Relaxed point defects in HfS2Pd (P3m1)

Each is one defect in a periodic cell, named by the atoms that it adds and removes. Nearby atoms may have rearranged, and its site needn't be the most stable one. Unless it was free, the lattice is the bulk crystal's, which may come from another functional.

One S vacancy (Hf18Pd18S35), relaxed in r2SCAN+rVV10:
71
Lattice="-11.4205 0 0 5.7102 -9.8904 0 -17.1307 9.8904 12.1114" pbc="T T T"
Hf -7.602 -6.6 0.071
Hf -3.818 -6.6 0.071
Hf -5.71 -3.291 0.092
Hf -11.42 0.013 0.071
Hf -7.608 -0.003 0.092
Hf -3.812 -0.003 0.092
Hf 0 -6.596 0.204
Hf -9.515 -3.296 0.204
Hf -1.905 -3.296 0.204
S -5.71 -1.099 1.396
S -1.996 -7.768 1.483
S 1.996 -7.768 1.483
S -7.502 -4.438 1.483
S -3.918 -4.438 1.483
S -9.498 -0.981 1.483
S -1.922 -0.981 1.483
S 0 -4.396 1.558
Pd -5.71 -6.143 2.016
Pd -12.763 1.423 2.016
Pd -10.078 1.423 2.016
Pd -7.652 -2.22 2.24
Pd -3.769 -2.22 2.24
Pd -5.71 1.143 2.24
Pd -9.486 -5.512 2.263
Pd -1.934 -5.512 2.263
Pd -11.42 -2.162 2.263
S -9.525 -5.49 4.741
S -5.71 -5.51 4.67
S -1.895 -5.49 4.741
S -11.42 -2.207 4.741
S -7.62 -2.202 4.725
S -3.8 -2.202 4.725
S -13.31 1.107 4.67
S -9.531 1.107 4.67
S -5.71 1.106 4.725
Hf -5.71 -3.315 6.137
Hf -15.212 0.009 6.137
Hf -11.42 0.014 6.127
Hf -7.629 0.009 6.137
Hf -13.312 3.29 6.127
Hf -9.529 3.29 6.127
Hf -13.319 -3.3 6.172
Hf -9.522 -3.3 6.172
Hf -17.131 3.302 6.172
S -17.131 -1.099 7.447
S -13.316 -1.098 7.465
S -9.525 -1.098 7.465
S -19.039 2.204 7.465
S -15.223 2.204 7.465
S -11.42 2.198 7.45
S -20.934 5.487 7.465
S -17.131 5.495 7.504
S -13.327 5.487 7.465
Pd -15.227 -2.198 8.32
Pd -7.614 -2.198 8.32
Pd -17.131 1.099 8.32
Pd -13.322 1.1 8.302
Pd -9.518 1.1 8.302
Pd -11.42 4.394 8.302
Pd -11.42 -2.191 8.367
Pd -19.04 4.392 8.367
Pd -15.221 4.392 8.367
S -20.963 1.113 10.761
S -17.131 1.138 10.802
S -13.299 1.113 10.761
S -22.841 4.367 10.761
S -24.778 7.673 10.802
S -20.904 7.673 10.802
S -19.001 4.415 10.864
S -15.261 4.415 10.864
S -17.131 7.654 10.864
